Relaxed structures: R-3m RbSmSe2(0001) on P63/mmc MoSe2(0001)

4 cells of RbSmSe2(0001) on 7 of MoSe2(0001), with [11-20] along [5-4-10]; the film is strained by +2.1% and +2.1% in the plane and −1.3% along its normal. The learned potential PET-MAD placed the film on the substrate, for up to three pairs of terminations. DFT then relaxed up to 6 Å on each side of the interface, with the rest of the substrate held and the rest of the film rigid, and the same atoms of each slab alone.

The interface (28 Mo, 12 Rb, 80 Se and 12 Sm atoms), relaxed in r2SCAN+rVV10:
132
Lattice="-1.655 8.5995 0 -6.6199 -5.733 0 0 0 64" pbc="T T F"
Se -6.615 -1.911 7.712
Se -3.305 -1.911 7.712
Se -4.96 0.955 7.712
Se -1.65 0.955 7.712
Se -6.615 3.822 7.712
Se -3.305 3.822 7.712
Se -1.65 6.688 7.712
Mo -6.617 -3.823 9.366
Mo -4.962 -0.956 9.366
Mo -1.652 -0.956 9.366
Mo -6.617 1.91 9.366
Mo -3.307 1.91 9.366
Mo -4.962 4.777 9.366
Mo -1.652 4.777 9.366
Se -6.617 -1.912 11.015
Se -3.307 -1.912 11.015
Se -4.962 0.954 11.015
Se -1.653 0.954 11.015
Se -6.617 3.821 11.015
Se -3.308 3.821 11.015
Se -1.653 6.687 11.015
Se -6.62 -3.822 14.3
Se -4.965 -0.955 14.3
Se -1.655 -0.956 14.3
Se -6.62 1.911 14.3
Se -3.31 1.911 14.3
Se -4.965 4.777 14.3
Se -1.655 4.777 14.3
Mo -6.62 -1.911 15.959
Mo -3.31 -1.911 15.959
Mo -4.965 0.956 15.959
Mo -1.655 0.955 15.959
Mo -6.62 3.822 15.959
Mo -3.31 3.822 15.959
Mo -1.655 6.689 15.959
Se -6.62 -3.822 17.619
Se -4.965 -0.955 17.619
Se -1.655 -0.956 17.619
Se -6.62 1.911 17.619
Se -3.31 1.911 17.619
Se -4.965 4.777 17.619
Se -1.655 4.777 17.619
Se -6.62 -1.911 20.863
Se -3.31 -1.911 20.863
Se -4.965 0.956 20.863
Se -1.655 0.955 20.863
Se -6.62 3.822 20.863
Se -3.31 3.822 20.863
Se -1.655 6.689 20.863
Mo -6.62 -3.822 22.522
Mo -4.965 -0.955 22.522
Mo -1.655 -0.956 22.522
Mo -6.62 1.911 22.522
Mo -3.31 1.911 22.522
Mo -4.965 4.777 22.522
Mo -1.655 4.777 22.522
Se -6.62 -1.911 24.181
Se -3.31 -1.911 24.181
Se -4.965 0.956 24.181
Se -1.655 0.955 24.181
Se -6.62 3.822 24.181
Se -3.31 3.822 24.181
Se -1.655 6.689 24.181
Se -6.586 -3.851 27.41
Se -4.929 -0.979 27.404
Se -1.621 -0.977 27.413
Se -6.587 1.888 27.405
Se -3.278 1.889 27.41
Se -4.937 4.757 27.407
Se -1.615 4.755 27.406
Mo -6.575 -1.94 29.063
Mo -3.282 -1.933 29.067
Mo -4.94 0.927 29.065
Mo -1.62 0.934 29.07
Mo -6.588 3.791 29.069
Mo -3.278 3.806 29.059
Mo -1.614 6.666 29.066
Se -6.58 -3.845 30.725
Se -4.93 -0.978 30.729
Se -1.62 -0.985 30.719
Se -6.586 1.885 30.73
Se -3.291 1.9 30.704
Se -1.604 4.746 30.703
Se -4.937 4.755 30.718
Rb -2.022 0.955 33.766
Rb -2.997 5.286 33.779
Se -4.541 0.487 35.837
Se -1.264 3.365 35.816
Se -2.084 7.647 35.842
Se -5.405 4.788 35.864
Sm -6.202 -4.284 37.346
Sm -7.017 0.012 37.329
Sm -2.936 -1.428 37.386
Sm -3.762 2.868 37.375
Se -5.414 -1.905 38.925
Se -2.075 0.967 38.924
Se -6.237 2.39 38.92
Se -2.896 5.261 38.917
Rb -4.57 0.484 41.248
Rb -1.26 3.35 41.248
Rb -5.398 4.783 41.248
Rb -2.088 7.65 41.248
Se -6.226 -4.294 43.591
Se -2.916 -1.428 43.591
Se -7.054 0.005 43.591
Se -3.744 2.872 43.591
Sm -5.396 -1.904 45.15
Sm -2.086 0.962 45.15
Sm -6.224 2.395 45.15
Sm -2.914 5.262 45.15
Se -4.569 0.482 46.709
Se -1.259 3.349 46.709
Se -5.396 4.782 46.709
Se -2.086 7.649 46.709
Rb -6.225 -4.294 49.052
Rb -2.915 -1.427 49.052
Rb -7.053 0.006 49.052
Rb -3.743 2.872 49.052
Se -5.399 -1.906 51.395
Se -2.089 0.961 51.395
Se -6.226 2.394 51.395
Se -2.916 5.261 51.395
Sm -4.601 0.475 52.915
Sm -1.23 3.353 52.872
Sm -5.428 4.775 52.915
Sm -2.057 7.653 52.872
Se -6.223 -4.297 54.367
Se -2.911 -1.429 54.386
Se -7.051 0.003 54.367
Se -3.738 2.871 54.386
Rb -2.07 0.961 56.427
Rb -2.898 5.26 56.427

The strained slab of R-3m RbSmSe2(0001) alone (12 Rb, 24 Se and 12 Sm atoms), relaxed in r2SCAN+rVV10:
48
Lattice="-1.655 8.5995 0 -6.6199 -5.733 0 0 0 35.84" pbc="T T F"
Rb -2.101 0.951 6.596
Rb -2.929 5.251 6.596
Se -4.554 0.482 8.612
Se -1.254 3.345 8.579
Se -5.381 4.782 8.612
Se -2.082 7.645 8.579
Sm -6.184 -4.294 10.118
Sm -7.012 0.006 10.118
Sm -2.93 -1.437 10.166
Sm -3.757 2.863 10.166
Se -5.407 -1.915 11.687
Se -2.057 0.96 11.688
Se -6.234 2.384 11.687
Se -2.885 5.26 11.688
Rb -4.557 0.48 14.02
Rb -1.248 3.347 14.02
Rb -5.385 4.78 14.02
Rb -2.075 7.646 14.02
Se -6.213 -4.298 16.363
Se -2.903 -1.431 16.363
Se -7.041 0.002 16.363
Se -3.731 2.869 16.363
Sm -5.384 -1.908 17.922
Sm -2.074 0.959 17.922
Sm -6.211 2.392 17.922
Sm -2.901 5.259 17.922
Se -4.556 0.479 19.481
Se -1.246 3.346 19.481
Se -5.383 4.779 19.481
Se -2.073 7.645 19.481
Rb -6.212 -4.297 21.824
Rb -2.902 -1.431 21.824
Rb -7.04 0.002 21.824
Rb -3.73 2.869 21.824
Se -5.386 -1.909 24.167
Se -2.076 0.958 24.167
Se -6.213 2.391 24.167
Se -2.904 5.257 24.167
Sm -1.217 3.35 25.644
Sm -2.044 7.65 25.644
Sm -4.588 0.472 25.687
Sm -5.415 4.771 25.687
Se -6.21 -4.3 27.139
Se -7.038 -0.001 27.139
Se -2.898 -1.432 27.158
Se -3.725 2.868 27.158
Rb -2.057 0.957 29.199
Rb -2.885 5.257 29.199
